Relaxed point defects in ThGeO4 (I41/amd)

Each is one defect in a periodic cell, named by the atoms that it adds and removes. Nearby atoms may have rearranged, and its site needn't be the most stable one. Unless it was free, the lattice is the bulk crystal's, which may come from another functional.

One O vacancy (Ge12O47Th12), relaxed in r2SCAN:
71
Lattice="-7.2584 7.2584 0 3.6292 -3.6292 -9.8334 -18.146 3.6292 3.2778" pbc="T T T"
Ge -0.003 -1.839 -9.013
Th -3.626 1.716 -9.013
O -3.624 -0.522 -8.532
O -0.011 -0.514 -7.859
O -7.251 4.1 -7.853
O -7.253 -0.51 -7.843
Th -7.271 1.79 -7.364
Ge -10.874 5.404 -7.371
O -12.232 1.764 -6.894
O -9.585 1.802 -6.903
O -4.938 1.806 -6.923
O -2.319 1.81 -6.925
O -19.477 5.426 -6.23
O -16.833 5.41 -6.223
O -12.201 5.409 -6.222
O -9.554 5.421 -6.216
Ge -10.904 1.796 -5.742
Ge -3.629 1.799 -5.746
Th -14.512 5.364 -5.723
Th -7.213 5.428 -5.731
O -7.262 0.459 -5.263
O -14.524 3.048 -5.296
O -7.257 3.106 -5.254
O -10.907 0.472 -4.589
O -3.626 0.477 -4.592
O -10.887 3.121 -4.59
O -3.635 3.109 -4.585
Ge -14.525 1.503 -4.214
Ge -7.273 1.778 -4.102
Th -18.134 5.423 -4.11
Th -10.87 5.429 -4.099
O -15.831 5.422 -3.623
O -13.188 5.424 -3.625
O -8.569 5.47 -3.584
O -5.938 5.472 -3.582
O -15.836 1.796 -2.934
O -13.213 1.802 -2.944
O -8.589 1.788 -2.94
O -5.95 1.789 -2.94
Th -10.939 1.806 -2.477
Th -3.641 1.805 -2.463
Ge -14.508 5.422 -2.468
Ge -7.254 5.476 -2.422
O -18.148 4.118 -1.988
O -10.881 4.119 -1.984
O -18.155 6.752 -1.994
O -10.889 6.755 -1.978
O -14.514 4.124 -1.29
O -7.257 4.128 -1.279
O -14.512 6.745 -1.31
O -7.26 6.769 -1.203
Th -14.519 1.808 -0.897
Th -7.272 1.777 -0.842
Ge -18.15 5.438 -0.832
Ge -10.879 5.434 -0.82
O -12.212 1.822 -0.349
O -9.568 1.819 -0.35
O -4.952 1.8 -0.343
O -2.302 1.761 -0.332
O -19.465 5.443 0.337
O -16.836 5.447 0.336
O -12.196 5.426 0.344
O -9.552 5.427 0.341
Ge -10.89 1.833 0.802
Th -14.515 5.408 0.814
O -14.511 3.119 1.293
O -21.774 7.726 1.289
O -14.519 7.73 1.287
O -18.149 7.75 1.943
Th -18.156 5.507 2.432
Ge -21.778 9.05 2.438
